Relaxed structures: Nb2Au

In Nb2Au, every Au atom was replaced by Cu, Zn or Ag. Each began in the structure of Nb2Au, and the atoms and the lattice relaxed within its symmetry.

Nb2Au (P4/nmm), relaxed in LDA (VASP):
{"group": "P4/nmm", "origin": 2, "cell": {"a": 3.33, "c": 9.222}, "sites": [["Au", "2c", 0.25, 0.25, 0.5834], ["Nb", "2c", 0.25, 0.25, 0.2568], ["Nb", "2c", 0.25, 0.25, 0.9155]]}

Nb2Au (P4/nmm), relaxed in r2SCAN+SOC (our DFT code):
{"group": "P4/nmm", "origin": 2, "cell": {"a": 3.377, "c": 9.347}, "sites": [["Au", "2c", 0.25, 0.25, 0.5838], ["Nb", "2c", 0.25, 0.25, 0.2577], ["Nb", "2c", 0.25, 0.25, 0.9151]]}

Nb2Au (P4/nmm), relaxed in MS-PBEl (VASP):
{"group": "P4/nmm", "origin": 2, "cell": {"a": 3.366, "c": 9.306}, "sites": [["Au", "2c", 0.25, 0.25, 0.5827], ["Nb", "2c", 0.25, 0.25, 0.2585], ["Nb", "2c", 0.25, 0.25, 0.9149]]}

Nb2Cu (P4/nmm), relaxed in LDA (VASP):
{"group": "P4/nmm", "origin": 2, "cell": {"a": 3.217, "c": 8.894}, "sites": [["Cu", "2c", 0.25, 0.25, 0.5675], ["Nb", "2c", 0.25, 0.25, 0.2732], ["Nb", "2c", 0.25, 0.25, 0.9108]]}

Nb2Cu (P4/nmm), relaxed in r2SCAN+SOC (our DFT code):
{"group": "P4/nmm", "origin": 2, "cell": {"a": 3.266, "c": 9.04}, "sites": [["Cu", "2c", 0.25, 0.25, 0.5679], ["Nb", "2c", 0.25, 0.25, 0.273], ["Nb", "2c", 0.25, 0.25, 0.9106]]}

Nb2Cu (P4/nmm), relaxed in MS-PBEl (VASP):
{"group": "P4/nmm", "origin": 2, "cell": {"a": 3.255, "c": 9.016}, "sites": [["Cu", "2c", 0.25, 0.25, 0.5684], ["Nb", "2c", 0.25, 0.25, 0.2728], ["Nb", "2c", 0.25, 0.25, 0.9108]]}

Nb2Cu (P4/nmm), relaxed in HSE06 (our DFT code):
{"group": "P4/nmm", "origin": 2, "cell": {"a": 3.265, "c": 9.045}, "sites": [["Cu", "2c", 0.25, 0.25, 0.568], ["Nb", "2c", 0.25, 0.25, 0.2701], ["Nb", "2c", 0.25, 0.25, 0.9116]]}

Nb2Zn (P4/nmm), relaxed in PBEsol (our DFT code):
{"group": "P4/nmm", "origin": 2, "cell": {"a": 3.361, "c": 8.809}, "sites": [["Nb", "2c", 0.25, 0.25, 0.2565], ["Nb", "2c", 0.25, 0.25, 0.9071], ["Zn", "2c", 0.25, 0.25, 0.5764]]}

Nb2Zn (P4/nmm), relaxed in LDA (VASP):
{"group": "P4/nmm", "origin": 2, "cell": {"a": 3.337, "c": 8.724}, "sites": [["Nb", "2c", 0.25, 0.25, 0.2577], ["Nb", "2c", 0.25, 0.25, 0.9068], ["Zn", "2c", 0.25, 0.25, 0.5759]]}

Nb2Zn (P4/nmm), relaxed in r2SCAN+SOC (our DFT code):
{"group": "P4/nmm", "origin": 2, "cell": {"a": 3.394, "c": 8.862}, "sites": [["Nb", "2c", 0.25, 0.25, 0.2565], ["Nb", "2c", 0.25, 0.25, 0.9067], ["Zn", "2c", 0.25, 0.25, 0.5769]]}

Nb2Zn (P4/nmm), relaxed in MS-PBEl (VASP):
{"group": "P4/nmm", "origin": 2, "cell": {"a": 3.383, "c": 8.873}, "sites": [["Nb", "2c", 0.25, 0.25, 0.2555], ["Nb", "2c", 0.25, 0.25, 0.9071], ["Zn", "2c", 0.25, 0.25, 0.5784]]}

Nb2Zn (P4/nmm), relaxed in HSE06 (our DFT code):
{"group": "P4/nmm", "origin": 2, "cell": {"a": 3.394, "c": 8.892}, "sites": [["Nb", "2c", 0.25, 0.25, 0.2519], ["Nb", "2c", 0.25, 0.25, 0.9068], ["Zn", "2c", 0.25, 0.25, 0.5783]]}

Nb2Ag (P4/nmm), relaxed in LDA (VASP):
{"group": "P4/nmm", "origin": 2, "cell": {"a": 3.303, "c": 9.297}, "sites": [["Ag", "2c", 0.25, 0.25, 0.5776], ["Nb", "2c", 0.25, 0.25, 0.2527], ["Nb", "2c", 0.25, 0.25, 0.9153]]}

Nb2Ag (P4/nmm), relaxed in r2SCAN+SOC (our DFT code):
{"group": "P4/nmm", "origin": 2, "cell": {"a": 3.355, "c": 9.484}, "sites": [["Ag", "2c", 0.25, 0.25, 0.5784], ["Nb", "2c", 0.25, 0.25, 0.2507], ["Nb", "2c", 0.25, 0.25, 0.9156]]}

Nb2Ag (P4/nmm), relaxed in MS-PBEl (VASP):
{"group": "P4/nmm", "origin": 2, "cell": {"a": 3.347, "c": 9.449}, "sites": [["Ag", "2c", 0.25, 0.25, 0.5789], ["Nb", "2c", 0.25, 0.25, 0.2514], ["Nb", "2c", 0.25, 0.25, 0.9154]]}

Nb2Ag (P4/nmm), relaxed in HSE06 (our DFT code):
{"group": "P4/nmm", "origin": 2, "cell": {"a": 3.349, "c": 9.482}, "sites": [["Ag", "2c", 0.25, 0.25, 0.5793], ["Nb", "2c", 0.25, 0.25, 0.2487], ["Nb", "2c", 0.25, 0.25, 0.9162]]}

Nb2Cu (P4/nmm), held on the lattice of Nb2Au, relaxed in r2SCAN (our DFT code):
{"group": "P4/nmm", "origin": 2, "cell": {"a": 3.378, "c": 9.37}, "sites": [["Cu", "2c", 0.25, 0.25, 0.5699], ["Nb", "2c", 0.25, 0.25, 0.2704], ["Nb", "2c", 0.25, 0.25, 0.9106]]}

Nb2Cu (P4/nmm), held on the lattice of Nb2Au, relaxed in PBEsol (our DFT code):
{"group": "P4/nmm", "origin": 2, "cell": {"a": 3.35, "c": 9.285}, "sites": [["Cu", "2c", 0.25, 0.25, 0.5699], ["Nb", "2c", 0.25, 0.25, 0.2701], ["Nb", "2c", 0.25, 0.25, 0.911]]}

Nb2Cu (P4/nmm), held on the lattice of Nb2Au, relaxed in LDA (VASP):
{"group": "P4/nmm", "origin": 2, "cell": {"a": 3.33, "c": 9.222}, "sites": [["Cu", "2c", 0.25, 0.25, 0.5693], ["Nb", "2c", 0.25, 0.25, 0.2709], ["Nb", "2c", 0.25, 0.25, 0.9109]]}

Nb2Cu (P4/nmm), held on the lattice of Nb2Au, relaxed in r2SCAN+SOC (our DFT code):
{"group": "P4/nmm", "origin": 2, "cell": {"a": 3.377, "c": 9.347}, "sites": [["Cu", "2c", 0.25, 0.25, 0.5699], ["Nb", "2c", 0.25, 0.25, 0.2706], ["Nb", "2c", 0.25, 0.25, 0.9106]]}

Nb2Cu (P4/nmm), held on the lattice of Nb2Au, relaxed in MS-PBEl (VASP):
{"group": "P4/nmm", "origin": 2, "cell": {"a": 3.366, "c": 9.306}, "sites": [["Cu", "2c", 0.25, 0.25, 0.5711], ["Nb", "2c", 0.25, 0.25, 0.2702], ["Nb", "2c", 0.25, 0.25, 0.9107]]}

Nb2Cu (P4/nmm), held on the lattice of Nb2Au, relaxed in HSE06 (our DFT code):
{"group": "P4/nmm", "origin": 2, "cell": {"a": 3.365, "c": 9.355}, "sites": [["Cu", "2c", 0.25, 0.25, 0.5704], ["Nb", "2c", 0.25, 0.25, 0.2656], ["Nb", "2c", 0.25, 0.25, 0.9118]]}
